Relaxed structures from a DFT study of these cases:
- an O vacancy near the interface of amorphous SiO2 on amorphous InGaZnO4 (model 2)
- an O vacancy with added N near the interface of amorphous SiO2 on amorphous InGaZnO4 (model 2)

They can include metastable forms and reference structures, such as a clean host or a free molecule. Learned potentials proposed many of the starting structures, and made any amorphous part.

A periodic cell (Ga20In20NO149Si35Zn20, charge +1), relaxed in r2SCAN:
245
Lattice="11 0 0 0 11 0 0 0 26.7144" pbc="T T T"
Si 6.402 8.096 0.035
O 3.382 9.102 0.084
In 0.004 9.161 0.138
Zn 9.303 1.271 0.272
O 7.424 1.475 0.296
In 8.843 6.267 0.301
N 6.832 2.836 0.626
O 6.83 6.586 0.552
Zn 10.836 3.665 0.704
Ga 2.615 10.595 1.1
O 9.757 10.582 1.064
Zn 2.617 7.568 1.183
O 9.675 7.895 1.356
Zn 5.708 1.466 1.524
O 6.17 8.843 1.461
O 3.991 6.332 1.649
O 4.352 0.166 1.707
Zn 2.462 2.587 1.759
O 1.467 9.26 1.822
O 9.725 2.539 1.939
O 1.175 4.121 2.063
O 9.172 5.324 2.143
O 1.703 0.908 2.172
In 8.225 9.363 2.297
Zn 10.613 0.717 2.546
In 7.909 3.445 2.562
In 5.759 6.811 2.572
Zn 10.701 6.775 2.605
O 3.813 3.388 2.787
O 1.553 6.902 2.914
In 2.918 5.26 3.143
O 6.584 1.949 3.349
Ga 4.696 10.267 3.325
O 7.563 7.612 3.512
O 6.769 5.071 3.595
Ga 1.741 8.649 3.641
O 8.96 10.864 3.559
O 3.627 8.807 3.677
In 0.048 3.59 3.753
O 6.465 10.178 3.802
Ga 8.502 5.942 3.913
Zn 4.787 2.406 4.136
Zn 1.988 0.828 4.313
O 0.226 1.638 4.295
O 9.146 4.073 4.424
O 4.49 6.297 4.381
O 3.95 0.593 4.451
Ga 7.389 0.68 4.518
O 10.087 6.73 4.497
O 0.977 10.033 4.628
O 1.58 4.642 5.031
Zn 10.112 0.085 5.188
Zn 6.954 8.65 5.177
Ga 5.759 5.157 5.304
Ga 3.777 7.724 5.459
O 1.856 7.788 5.532
O 4.551 3.699 5.581
O 8.688 1.375 5.684
O 5.096 8.996 5.993
Ga 2.756 3.645 6.149
O 6.692 6.726 6.116
O 8.38 9.593 6.112
O 6.228 0.984 6.225
In 0.304 6.325 6.167
O 2.414 1.806 6.262
O 7.056 4.22 6.394
In 4.372 0.038 6.495
In 9.096 3.272 6.456
Ga 1.137 9.478 6.471
O 0.033 10.969 6.943
O 4.023 6.652 7.019
O 9.577 5.313 7.124
Zn 7.933 0.409 7.337
Zn 6.215 2.694 7.305
Ga 7.763 5.787 7.328
O 2.743 9.883 7.256
Ga 0.94 1.484 7.412
O 10.962 3.039 7.436
O 10.915 8.313 7.442
Zn 5.602 7.724 7.525
Ga 9.091 8.837 7.6
O 2.826 4.118 7.911
O 8.085 2.287 8.156
O 1.104 6.089 8.201
Ga 3.012 5.965 8.371
O 8.223 7.401 8.354
O 4.479 0.61 8.575
Zn 0.114 4.465 8.77
O 8.405 10.122 8.803
Zn 3.386 2.497 8.856
O 5.431 3.061 9.017
O 1.716 1.42 9.084
O 7.217 5.239 9.068
O 5.441 8.727 9.078
Ga 0.691 7.823 9.242
In 3.568 9.724 9.181
O 2.605 7.749 9.544
O 4.204 5.764 9.813
Ga 8.739 6.172 9.822
Ga 8.627 2.696 9.851
Ga 5.682 4.646 9.929
O 0.53 9.582 10.035
Zn 9.851 10.567 10.057
O 9.995 1.502 10.165
O 9.509 4.381 10.178
O 10.345 7.08 10.235
In 7.05 8.944 10.331
In 5.292 1.33 10.445
Ga 0.733 1.969 10.515
O 3.702 2.632 10.842
O 1.053 3.81 10.798
O 7.373 2.139 11.125
Ga 3.728 7.082 11.14
O 3.513 10.594 11.073
O 7.899 7.111 11.193
O 6.109 10.619 11.344
O 8.742 9.738 11.548
Ga 2.75 3.908 11.649
O 5.926 4.736 11.759
In 1.586 10.108 11.754
Zn 10.576 4.641 11.941
O 5.324 7.864 11.893
O 0.931 1.1 12.107
O 3.007 5.672 12.232
In 9.671 7.937 12.266
O 2.723 8.261 12.283
In 7.643 0.388 12.485
Zn 6.926 3.378 12.687
O 10.79 6.283 12.847
In 6.705 6.405 12.794
In 4.414 9.646 12.781
Zn 1.49 7.006 13.139
O 0.293 9.072 13.289
O 2.591 3.398 13.417
O 6.198 1.834 13.524
O 8.083 4.721 13.548
O 10.342 3.446 13.638
O 2.431 10.482 13.821
O 8.988 0.744 13.903
In 0.962 2.081 13.912
O 8.174 7.585 13.854
O 5.628 10.471 14.223
In 3.487 5.032 14.268
O 5.285 6.187 14.432
Si 1.12 9.838 14.493
Si 9.17 4.085 14.599
Si 5.631 0.987 14.797
O 0.162 0.049 15.044
O 2.165 6.452 15.038
Si 9.517 10.999 15.203
O 4.164 1.514 15.26
Si 8.152 8.116 15.383
O 8.931 9.518 15.384
O 8.295 3.044 15.492
O 4.003 8.192 15.639
Si 5.288 7.208 15.728
O 1.41 8.863 15.741
O 1.656 2.462 15.756
O 9.838 5.026 15.759
O 6.582 8.133 15.812
Si 2.489 7.705 16.026
O 6.599 1.168 16.105
Si 3.175 2.381 16.177
O 3.896 3.952 16.199
O 8.852 7.246 16.535
O 9.188 0.812 16.558
Si 7.98 1.884 16.567
O 5.096 6.199 16.985
Si 9.372 5.832 17.084
Si 4.636 4.734 17.473
O 2.466 7.386 17.596
O 3.173 1.894 17.71
O 8.21 5.09 17.94
O 5.888 3.9 17.991
O 7.958 2.461 18.087
O 10.553 6.124 18.15
O 0.703 0.8 18.428
Si 7.386 3.877 18.608
O 3.592 4.83 18.677
Si 2.016 1.729 18.82
Si 2.497 7.865 19.136
O 9.856 9.737 19.178
O 1.424 3.166 19.264
O 2.844 9.43 19.294
Si 10.791 0.038 19.541
Si 10.808 6.489 19.707
O 1.082 7.468 19.793
O 2.848 0.994 20.017
O 3.603 7.066 19.99
O 7.36 4.01 20.237
Si 3.727 5.475 20.161
O 9.815 1.044 20.389
O 9.623 7.368 20.407
O 0.046 5.088 20.511
Si 9.259 8.945 20.498
Si 2.468 10.488 20.471
Si 1.222 3.971 20.648
O 0.875 10.477 20.618
O 5.168 5.263 20.796
O 7.649 9.056 20.759
O 2.578 4.774 21.048
Si 6.37 4.453 21.452
O 0.948 2.821 21.751
O 9.786 9.838 21.799
Si 9.397 0.454 21.853
O 3.082 10.092 21.891
O 7.794 0.371 22.126
Si 7.203 9.836 22.128
O 5.792 3.169 22.236
O 5.612 9.862 22.196
O 7.002 5.462 22.576
Si 4.292 10.484 22.863
O 4.418 1.081 22.959
O 10.095 1.387 22.976
Si 0.446 2.271 23.168
Si 4.964 2.491 23.439
O 9.283 4.867 23.536
O 7.739 9.076 23.456
O 3.703 3.421 23.947
Si 7.842 5.451 23.941
O 1.444 1.345 24.057
O 0.362 3.574 24.119
O 0.547 6.197 24.197
O 4.039 9.906 24.34
Si 10.59 4.919 24.474
O 2.875 7.552 24.639
O 5.938 2.327 24.74
O 8.232 6.859 24.706
Si 8.504 8.524 24.74
O 10.02 8.871 25.026
O 7.161 4.597 25.15
Si 1.739 6.571 25.243
Si 3.863 8.656 25.333
Si 3.325 3.818 25.478
O 2.398 5.116 25.636
O 5.299 7.939 25.589
Si 1.339 1.426 25.682
Si 6.197 3.481 25.858
O 10.138 4.922 26.062
O 7.669 8.892 26.104
O 10.948 2.031 26.248
O 2.539 2.523 26.215
O 4.73 4.085 26.245
O 1.572 10.947 26.273
O 1.127 7.262 26.571

A periodic cell (Ga20In20NO149Si35Zn20, charge +1), relaxed in r2SCAN:
245
Lattice="11 0 0 0 11 0 0 0 26.7144" pbc="T T T"
Si 6.377 8.171 0.043
O 7.452 2.614 0.08
O 3.303 9.009 0.111
In 10.857 9.146 0.135
Zn 9.191 1.493 0.342
In 8.629 5.957 0.444
Zn 0.04 3.656 0.741
O 6.721 6.703 0.68
N 7.208 4.044 0.752
O 9.534 10.705 0.954
Ga 2.47 10.523 1.084
Zn 2.593 7.46 1.161
O 9.565 7.895 1.326
Zn 5.26 4.617 1.355
O 6.101 9.029 1.412
O 4.042 0.399 1.564
O 4.11 6.204 1.691
Zn 2.901 2.231 1.75
O 1.292 9.241 1.816
O 9.735 2.612 1.974
O 1.317 4.051 2.148
O 1.545 0.933 2.156
In 8.213 9.467 2.247
O 9.317 5.452 2.347
Zn 10.578 0.766 2.531
O 4.064 3.529 2.543
Zn 10.717 6.912 2.603
In 8.004 3.574 2.791
In 5.511 7.367 2.78
O 1.622 6.92 2.898
Ga 4.721 10.532 3.045
In 2.87 5.212 3.252
O 3.789 8.891 3.303
O 6.731 2.134 3.502
O 7.496 7.81 3.535
Ga 1.885 8.681 3.59
O 9.032 10.893 3.577
O 6.792 5.242 3.66
O 6.444 10.337 3.726
In 0.068 3.607 3.752
Zn 4.917 2.47 4.019
Ga 8.47 6.169 3.957
Zn 1.985 0.859 4.239
O 3.961 0.712 4.35
O 0.25 1.689 4.403
O 4.431 6.413 4.429
Ga 7.422 0.765 4.518
O 9.234 4.159 4.547
O 10.071 6.921 4.561
O 1.145 10.048 4.61
O 1.603 4.663 5.055
Zn 10.145 0.147 5.199
Zn 6.907 8.829 5.176
Ga 5.774 5.217 5.291
O 4.468 3.817 5.369
O 1.909 7.796 5.513
O 8.703 1.383 5.738
Ga 3.764 7.697 5.663
O 5.058 9.026 5.958
O 6.73 6.765 6.112
Ga 2.783 3.648 6.162
In 0.264 6.354 6.189
O 8.352 9.639 6.154
O 6.222 0.998 6.255
O 2.501 1.798 6.313
In 4.324 0.124 6.433
O 7.007 4.231 6.422
Ga 1.171 9.49 6.444
In 9.13 3.282 6.493
O 0.077 10.97 6.92
O 4.12 6.639 7.135
O 9.577 5.322 7.199
O 2.784 9.856 7.236
Ga 7.75 5.778 7.34
Zn 7.929 0.404 7.354
Ga 0.973 1.491 7.406
Zn 6.27 2.675 7.358
O 0.015 3.057 7.444
O 10.935 8.323 7.426
Zn 5.727 7.77 7.532
Ga 9.104 8.843 7.604
O 2.894 4.117 7.915
O 8.12 2.301 8.182
O 1.131 6.09 8.19
Ga 3.03 5.951 8.423
O 8.215 7.419 8.358
O 4.485 0.617 8.567
Zn 0.124 4.476 8.794
O 8.438 10.126 8.824
Zn 3.406 2.474 8.854
O 5.459 3.048 9.05
O 1.73 1.402 9.084
O 7.21 5.26 9.088
O 5.484 8.751 9.078
Ga 0.715 7.831 9.241
In 3.607 9.726 9.164
O 2.628 7.747 9.551
Ga 8.751 6.177 9.82
Ga 8.645 2.698 9.885
O 4.19 5.724 9.875
Ga 5.693 4.636 9.955
O 0.553 9.582 10.033
Zn 9.877 10.574 10.078
O 10.017 1.508 10.179
O 9.516 4.388 10.193
O 10.361 7.083 10.218
In 7.085 8.949 10.342
In 5.288 1.312 10.461
Ga 0.759 1.971 10.512
O 3.696 2.617 10.846
O 1.071 3.817 10.786
O 7.388 2.133 11.146
O 3.543 10.584 11.066
Ga 3.739 7.075 11.169
O 7.919 7.111 11.2
O 6.13 10.611 11.358
Ga 2.768 3.915 11.649
O 8.768 9.739 11.563
O 5.928 4.725 11.783
In 1.614 10.102 11.751
Zn 10.59 4.642 11.941
O 5.34 7.854 11.9
O 0.954 1.091 12.098
O 3.002 5.674 12.259
In 9.687 7.935 12.274
O 2.74 8.261 12.294
In 7.658 0.388 12.498
Zn 6.929 3.367 12.708
O 10.806 6.285 12.841
In 6.72 6.398 12.801
In 4.436 9.639 12.784
Zn 1.502 7.006 13.161
O 0.318 9.06 13.291
O 2.606 3.386 13.413
O 6.189 1.819 13.529
O 8.103 4.719 13.53
O 10.362 3.444 13.619
O 2.451 10.481 13.817
O 9.027 0.756 13.888
In 0.974 2.071 13.898
O 8.181 7.581 13.855
O 5.642 10.452 14.236
In 3.494 5.017 14.28
O 5.298 6.169 14.442
Si 1.145 9.831 14.493
Si 9.188 4.079 14.58
Si 5.634 0.97 14.806
O 0.18 0.035 15.042
O 2.178 6.447 15.047
Si 9.537 10.999 15.191
O 4.166 1.485 15.281
Si 8.17 8.113 15.382
O 8.914 9.533 15.36
O 8.304 3.03 15.453
O 1.649 2.441 15.746
O 9.852 5.016 15.742
Si 5.303 7.181 15.745
O 4.025 8.177 15.657
O 1.44 8.861 15.744
O 6.609 8.088 15.843
Si 2.507 7.697 16.039
O 6.616 1.158 16.101
Si 3.164 2.355 16.182
O 3.881 3.926 16.196
O 9.21 0.813 16.544
Si 7.999 1.881 16.542
O 8.93 7.267 16.514
O 5.082 6.169 16.994
Si 9.378 5.827 17.061
Si 4.617 4.703 17.474
O 2.465 7.371 17.606
O 3.141 1.871 17.714
O 8.153 5.113 17.851
O 5.869 3.859 17.975
O 7.986 2.477 18.05
O 10.535 6.06 18.162
O 0.674 0.761 18.425
Si 7.382 3.884 18.552
O 3.56 4.792 18.668
Si 1.981 1.696 18.821
Si 2.481 7.829 19.154
O 9.825 9.696 19.166
O 1.381 3.127 19.273
O 2.83 9.391 19.325
Si 10.757 -0.001 19.536
Si 10.787 6.448 19.714
O 1.058 7.431 19.791
O 2.816 0.963 20.017
O 3.575 7.013 20.008
O 7.389 4.023 20.172
Si 3.698 5.42 20.161
O 9.768 1.005 20.369
O 9.598 7.329 20.399
O 0.024 5.055 20.529
Si 9.22 8.902 20.484
Si 2.435 10.461 20.484
O 0.841 10.444 20.617
Si 1.188 3.926 20.662
O 7.609 8.994 20.743
O 5.146 5.189 20.766
O 2.556 4.714 21.052
Si 6.413 4.463 21.395
Si 9.326 0.415 21.828
O 0.9 2.78 21.765
O 9.739 9.807 21.778
O 3.045 10.088 21.91
O 7.72 0.313 22.085
Si 7.159 9.763 22.119
O 5.909 3.173 22.227
O 5.567 9.725 22.229
O 7.092 5.553 22.403
O 4.521 1.023 22.896
Si 4.276 10.434 22.873
O 10.007 1.355 22.957
Si 0.37 2.219 23.169
Si 5.095 2.419 23.394
O 7.739 9.044 23.444
O 9.288 4.891 23.548
Si 7.831 5.504 23.827
O 3.817 3.323 23.927
O 1.355 1.272 24.051
O 0.286 3.499 24.142
O 0.608 6.069 24.236
O 3.953 9.899 24.36
Si 10.563 4.867 24.528
O 6.07 2.215 24.679
O 8.163 6.847 24.704
O 2.885 7.475 24.655
Si 8.478 8.488 24.745
O 6.976 4.609 24.856
O 10.004 8.835 24.995
Si 1.793 6.449 25.275
Si 3.814 8.63 25.343
Si 3.378 3.642 25.445
O 2.556 5.012 25.644
O 5.279 7.977 25.597
Si 1.27 1.356 25.678
Si 6.405 3.399 25.764
O 10.126 4.86 26.118
O 7.644 8.926 26.086
O 2.543 2.391 26.164
O 10.937 2.037 26.292
O 4.819 3.759 26.274
O 1.433 10.858 26.257
O 1.15 7.108 26.602

A periodic cell (Ga20In20NO149Si35Zn20, charge +1), relaxed in r2SCAN:
245
Lattice="11 0 0 0 11 0 0 0 26.7144" pbc="T T T"
Si 6.398 8.106 0.036
O 3.391 9.089 0.101
In 0.003 9.17 0.142
Zn 9.301 1.305 0.25
O 7.45 1.514 0.253
In 8.848 6.28 0.308
N 6.797 2.788 0.64
O 6.832 6.599 0.557
Zn 10.855 3.684 0.71
O 9.749 10.603 1.045
Ga 2.615 10.59 1.108
Zn 2.62 7.549 1.189
O 9.674 7.913 1.362
O 6.143 8.849 1.462
O 3.999 6.293 1.639
O 4.318 0.243 1.696
Zn 5.335 1.909 1.658
Zn 2.433 2.549 1.749
O 1.464 9.252 1.82
O 9.754 2.575 1.964
O 1.23 4.103 2.079
O 9.193 5.336 2.145
O 1.664 0.89 2.186
In 8.207 9.405 2.27
Zn 10.603 0.724 2.539
In 7.907 3.446 2.558
In 5.759 6.83 2.567
Zn 10.715 6.813 2.611
O 3.951 3.259 2.657
O 1.575 6.888 2.914
In 2.95 5.21 3.121
Ga 4.709 10.3 3.27
O 6.57 2.013 3.409
O 7.568 7.635 3.499
O 8.961 10.888 3.549
O 6.774 5.093 3.587
Ga 1.76 8.646 3.634
In 0.035 3.588 3.745
O 3.648 8.824 3.651
O 6.466 10.2 3.796
Ga 8.506 5.961 3.9
Zn 1.977 0.817 4.316
O 0.224 1.646 4.317
Zn 4.791 2.37 4.255
O 9.144 4.092 4.429
O 4.488 6.301 4.361
O 3.939 0.578 4.457
Ga 7.391 0.705 4.497
O 10.089 6.751 4.497
O 0.978 10.026 4.623
O 1.599 4.633 4.991
Zn 10.108 0.091 5.184
Zn 6.955 8.667 5.159
Ga 5.765 5.171 5.292
Ga 3.783 7.724 5.447
O 4.5 3.756 5.539
O 1.865 7.791 5.525
O 8.679 1.378 5.687
O 5.101 8.991 5.99
O 6.696 6.731 6.106
O 8.376 9.602 6.111
O 6.209 1.005 6.226
Ga 2.728 3.657 6.16
In 0.297 6.341 6.162
O 2.421 1.813 6.27
In 9.096 3.278 6.449
O 7.035 4.218 6.395
In 4.377 0.019 6.498
Ga 1.137 9.481 6.465
O 0.033 10.971 6.938
O 4.027 6.651 7.011
O 9.571 5.317 7.122
Zn 7.931 0.407 7.326
Zn 6.235 2.688 7.332
Ga 7.756 5.787 7.323
O 2.741 9.88 7.259
Ga 0.938 1.486 7.407
O 10.97 3.05 7.422
O 10.912 8.316 7.435
Zn 5.605 7.725 7.519
Ga 9.086 8.838 7.596
O 2.823 4.124 7.92
O 8.095 2.29 8.156
O 1.102 6.093 8.187
Ga 3.015 5.975 8.367
O 8.217 7.403 8.35
O 4.478 0.606 8.579
Zn 0.118 4.468 8.767
O 8.402 10.124 8.8
Zn 3.385 2.492 8.852
O 5.428 3.061 9.026
O 1.712 1.422 9.081
O 7.216 5.238 9.065
O 5.439 8.726 9.076
Ga 0.689 7.825 9.236
In 3.566 9.723 9.184
O 2.602 7.746 9.54
O 4.207 5.769 9.811
Ga 8.737 6.173 9.817
Ga 8.63 2.698 9.854
Ga 5.681 4.65 9.931
O 0.531 9.583 10.032
Zn 9.851 10.568 10.052
O 9.997 1.503 10.165
O 9.51 4.384 10.176
O 10.344 7.082 10.228
In 7.048 8.945 10.328
In 5.285 1.327 10.45
Ga 0.734 1.97 10.515
O 3.692 2.626 10.843
O 1.051 3.812 10.796
O 7.375 2.139 11.126
Ga 3.729 7.081 11.141
O 3.511 10.594 11.075
O 7.898 7.111 11.19
O 6.107 10.618 11.347
O 8.742 9.739 11.544
Ga 2.748 3.909 11.649
O 5.924 4.737 11.76
In 1.583 10.108 11.754
Zn 10.574 4.642 11.94
O 5.323 7.864 11.896
O 0.93 1.101 12.108
O 3.007 5.672 12.232
In 9.67 7.939 12.263
O 2.721 8.261 12.28
In 7.644 0.39 12.483
Zn 6.924 3.378 12.688
O 10.789 6.285 12.843
In 6.705 6.406 12.794
In 4.413 9.646 12.783
Zn 1.489 7.006 13.138
O 0.291 9.072 13.288
O 2.588 3.4 13.417
O 6.195 1.833 13.523
O 8.081 4.722 13.548
O 10.341 3.449 13.638
O 2.429 10.481 13.821
O 8.988 0.746 13.902
In 0.96 2.083 13.913
O 8.174 7.587 13.853
O 5.622 10.471 14.228
In 3.486 5.032 14.269
O 5.284 6.185 14.432
Si 1.118 9.838 14.493
Si 9.169 4.087 14.6
Si 5.628 0.989 14.799
O 0.159 0.049 15.044
O 2.162 6.453 15.036
Si 9.514 0.001 15.203
O 4.162 1.519 15.263
Si 8.152 8.117 15.382
O 8.927 9.521 15.383
O 8.293 3.045 15.491
O 4.001 8.191 15.638
Si 5.287 7.207 15.728
O 1.409 8.863 15.741
O 1.653 2.464 15.756
O 9.836 5.028 15.761
O 6.581 8.131 15.811
Si 2.487 7.705 16.025
O 6.597 1.171 16.106
Si 3.171 2.384 16.181
O 3.89 3.955 16.204
O 8.854 7.249 16.534
O 9.186 0.815 16.558
Si 7.978 1.887 16.568
O 5.095 6.2 16.986
Si 9.369 5.834 17.086
Si 4.634 4.736 17.477
O 2.464 7.386 17.596
O 3.167 1.895 17.713
O 8.203 5.094 17.937
O 5.885 3.899 17.993
O 7.957 2.465 18.088
O 10.547 6.122 18.155
O 0.698 0.805 18.437
Si 7.383 3.881 18.609
O 3.594 4.836 18.684
Si 2.014 1.732 18.826
Si 2.492 7.869 19.135
O 9.852 9.741 19.186
O 1.426 3.17 19.273
O 2.837 9.434 19.29
Si 10.789 0.041 19.55
Si 10.805 6.492 19.711
O 1.076 7.475 19.79
O 2.848 0.995 20.021
O 3.596 7.073 19.993
O 7.359 4.017 20.238
Si 3.73 5.484 20.168
O 9.812 1.046 20.398
O 9.619 7.37 20.412
O 0.051 5.094 20.517
Si 9.255 8.947 20.506
Si 2.467 10.488 20.473
O 0.874 10.48 20.625
Si 1.226 3.977 20.656
O 5.175 5.285 20.8
O 7.646 9.059 20.769
O 2.584 4.777 21.056
Si 6.365 4.452 21.454
O 0.948 2.828 21.76
O 9.785 9.839 21.806
Si 9.396 0.454 21.863
O 3.084 10.084 21.889
O 7.793 0.371 22.138
Si 7.201 9.837 22.141
O 5.767 3.16 22.208
O 5.611 9.861 22.216
O 6.994 5.436 22.602
Si 4.285 10.483 22.872
O 4.403 1.08 22.962
O 10.095 1.388 22.984
Si 0.447 2.272 23.175
Si 4.957 2.493 23.428
O 9.292 4.877 23.542
O 7.742 9.072 23.464
O 3.701 3.426 23.942
Si 7.846 5.44 23.96
O 1.445 1.343 24.061
O 0.36 3.57 24.131
O 0.561 6.193 24.197
O 4.02 9.91 24.349
Si 10.598 4.923 24.481
O 2.882 7.548 24.649
O 5.945 2.336 24.716
O 8.221 6.856 24.719
Si 8.503 8.521 24.75
O 10.023 8.856 25.032
O 7.195 4.576 25.18
Si 1.745 6.568 25.251
Si 3.863 8.658 25.342
Si 3.334 3.817 25.477
O 2.404 5.111 25.648
O 5.306 7.948 25.581
Si 1.353 1.423 25.686
Si 6.211 3.459 25.861
O 10.151 4.933 26.071
O 7.673 8.897 26.115
O 2.559 2.514 26.214
O 4.742 4.075 26.242
O 10.979 2.041 26.274
O 1.583 10.942 26.274
O 1.129 7.258 26.577

A periodic cell (Ga20In20NO149Si35Zn20, net moment 1 μB), relaxed in r2SCAN:
245
Lattice="11 0 0 0 11 0 0 0 26.7144" pbc="T T T"
O 1.313 7.021 0.029
In 0.135 9.119 0.062
Zn 9.003 1.028 0.184
O 7.005 1.369 0.207
O 3.506 9.091 0.188
Zn 10.729 3.407 0.575
N 6.981 3.997 0.732
O 6.83 6.892 0.847
O 6.997 9.516 0.998
O 9.849 10.518 1.079
Ga 2.624 10.614 1.146
Zn 2.783 7.675 1.352
O 9.968 7.915 1.403
Zn 6.146 0.227 1.512
O 3.817 6.109 1.58
O 9.502 2.331 1.66
In 5.628 5.351 1.699
Zn 0.081 6.297 1.714
Zn 2.405 2.701 1.772
O 1.478 9.284 1.823
O 9.303 5.465 1.887
O 4.298 10.985 1.892
O 0.97 4.15 1.981
O 1.686 0.984 2.127
In 8.594 9.184 2.427
Zn 10.599 0.834 2.465
In 7.842 3.209 2.58
O 3.816 3.511 2.75
O 1.508 6.894 2.873
O 6.522 1.725 3.239
In 2.854 5.327 3.298
O 6.755 5.07 3.504
Ga 8.642 5.934 3.645
Ga 1.533 8.617 3.63
Ga 4.545 10.142 3.557
O 8.945 10.902 3.557
O 8.04 7.667 3.743
O 3.43 8.71 3.713
O 6.378 10.076 3.75
In 0.029 3.889 3.882
Zn 4.771 2.323 3.956
O 0.187 1.817 4.184
O 8.967 3.895 4.232
Zn 1.897 0.889 4.27
O 10.385 6.007 4.382
O 3.831 0.599 4.486
Ga 7.32 0.557 4.529
O 4.327 6.202 4.516
O 0.867 10.085 4.598
Zn 10.121 0.274 5.126
O 1.713 4.602 5.055
Zn 6.902 8.553 5.096
Ga 5.763 5.192 5.171
Ga 3.656 7.71 5.437
O 4.65 3.565 5.538
O 1.687 7.825 5.53
O 8.59 1.373 5.666
O 4.959 9.054 5.897
Ga 2.869 3.601 6.127
O 6.558 6.768 6.131
O 8.186 9.636 6.144
O 6.141 0.96 6.21
In 0.249 6.358 6.206
O 2.376 1.8 6.291
O 7.021 4.283 6.341
In 8.971 3.295 6.365
In 4.25 0.089 6.523
Ga 1.035 9.523 6.456
O 10.957 0.034 6.912
O 9.481 5.336 7.141
O 3.845 6.84 7.103
Zn 6.075 2.754 7.173
Zn 7.82 0.435 7.325
O 10.865 3.08 7.327
Ga 7.659 5.834 7.311
O 2.624 9.915 7.279
Ga 0.87 1.543 7.4
O 10.807 8.352 7.444
Zn 5.497 7.824 7.459
Ga 8.981 8.888 7.584
O 2.853 4.143 7.869
O 7.994 2.326 8.107
O 1.018 6.09 8.214
Ga 2.928 5.969 8.383
O 8.148 7.437 8.355
O 4.375 0.631 8.588
Zn 10.886 4.518 8.647
O 8.329 10.162 8.818
Zn 3.313 2.527 8.87
O 5.381 3.079 8.958
O 5.377 8.777 9.047
O 1.622 1.5 9.079
O 7.133 5.271 9.054
Ga 0.608 7.844 9.244
In 3.489 9.717 9.174
O 2.507 7.762 9.592
Ga 8.547 2.72 9.793
O 4.11 5.759 9.833
Ga 8.656 6.196 9.802
Ga 5.602 4.651 9.904
O 0.448 9.599 10.041
Zn 9.786 10.603 10.048
O 9.92 1.539 10.146
O 9.445 4.402 10.143
O 10.274 7.083 10.237
In 6.994 8.962 10.293
In 5.269 1.359 10.39
Ga 0.648 2.015 10.524
O 3.694 2.672 10.838
O 1.015 3.822 10.859
O 7.315 2.158 11.087
Ga 3.649 7.092 11.149
O 3.442 10.598 11.057
O 7.837 7.138 11.177
O 6.052 10.638 11.306
O 8.69 9.748 11.54
Ga 2.719 3.92 11.665
O 5.883 4.747 11.735
In 1.529 10.116 11.745
Zn 10.55 4.691 11.908
O 5.263 7.874 11.864
O 0.868 1.105 12.094
In 9.62 7.955 12.248
O 2.947 5.69 12.257
O 2.675 8.275 12.309
In 7.588 0.4 12.45
Zn 6.902 3.4 12.657
In 4.369 9.664 12.746
In 6.649 6.421 12.762
O 10.743 6.313 12.853
Zn 1.431 7.049 13.187
O 0.276 9.068 13.309
O 2.591 3.403 13.434
O 6.177 1.85 13.488
O 8.062 4.739 13.524
O 10.328 3.471 13.603
O 8.969 0.728 13.844
O 8.131 7.575 13.831
O 2.417 10.51 13.802
In 0.936 2.103 13.887
O 5.606 10.481 14.173
In 3.44 5.075 14.272
O 5.259 6.214 14.414
Si 1.12 9.86 14.487
Si 9.159 4.103 14.567
Si 5.606 0.995 14.75
O 0.15 0.072 15.003
O 2.146 6.499 15.094
Si 9.508 10.982 15.137
O 4.144 1.529 15.213
O 8.946 9.494 15.327
O 8.292 3.031 15.427
Si 8.146 8.105 15.358
O 4.01 8.236 15.617
O 1.626 2.462 15.738
O 9.841 5.022 15.742
Si 5.28 7.232 15.71
O 6.583 8.142 15.813
O 1.423 8.919 15.76
O 6.585 1.153 16.047
Si 3.155 2.396 16.129
Si 2.505 7.766 16.058
O 3.862 3.972 16.159
O 9.175 0.78 16.492
Si 7.978 1.857 16.485
O 8.855 7.239 16.507
O 5.066 6.218 16.958
Si 9.396 5.839 17.074
Si 4.649 4.73 17.421
O 2.54 7.508 17.639
O 3.184 1.902 17.655
O 5.933 3.885 17.82
O 8.245 5.068 17.913
O 7.982 2.416 17.997
O 10.562 6.174 18.148
O 0.773 0.73 18.421
Si 7.404 3.826 18.501
O 3.658 4.788 18.668
Si 2.045 1.724 18.78
O 1.423 3.147 19.231
Si 2.588 7.885 19.211
O 9.91 9.72 19.286
O 2.997 9.421 19.487
Si 10.88 0.013 19.584
Si 10.865 6.51 19.713
O 1.151 7.477 19.805
O 2.923 1.048 19.969
O 3.674 7.006 20.006
O 7.35 3.838 20.107
Si 3.803 5.413 20.164
O 9.922 1.091 20.349
O 0.115 5.089 20.473
O 9.714 7.381 20.467
Si 1.26 3.946 20.629
Si 9.324 8.946 20.636
Si 2.585 10.581 20.552
O 0.986 10.504 20.67
O 5.241 5.184 20.791
O 2.637 4.714 21.027
O 7.735 8.992 21.003
Si 6.528 4.428 21.372
O 0.988 2.806 21.742
Si 9.395 0.561 21.799
O 7.776 0.486 21.917
O 9.845 9.954 21.861
O 3.236 10.457 21.998
O 7.432 5.495 22.15
O 5.986 3.232 22.311
O 5.683 9.793 22.337
Si 7.273 9.954 22.259
O 10.021 1.522 22.932
Si 4.45 10.554 23.037
Si 0.467 2.233 23.15
O 4.949 1.049 23.372
O 9.678 4.981 23.373
O 8.886 7.391 23.398
Si 8.311 5.868 23.452
Si 5.366 2.578 23.633
O 7.868 9.688 23.757
O 1.365 1.153 23.981
O 3.973 3.295 24.139
O 0.537 3.468 24.18
O 0.976 6.013 24.356
Si 8.903 8.634 24.443
O 3.95 9.849 24.391
Si 10.826 4.872 24.48
O 6.465 2.751 24.821
O 7.515 5.57 24.797
O 10.336 9.182 24.884
O 3.248 7.33 24.955
Si 2.096 6.322 25.491
Si 4.062 8.655 25.463
Si 1.177 1.218 25.607
O 5.634 8.323 25.634
Si 3.425 3.422 25.652
O 8.217 8.107 25.841
O 2.796 4.885 25.893
O 10.242 4.836 26.016
O 10.727 1.741 26.102
O 2.288 2.346 26.186
O 1.573 10.8 26.269
Si 6.307 2.788 26.444
O 4.665 2.994 26.642
In 8.299 5.567 26.68
Si 6.839 8.261 26.693
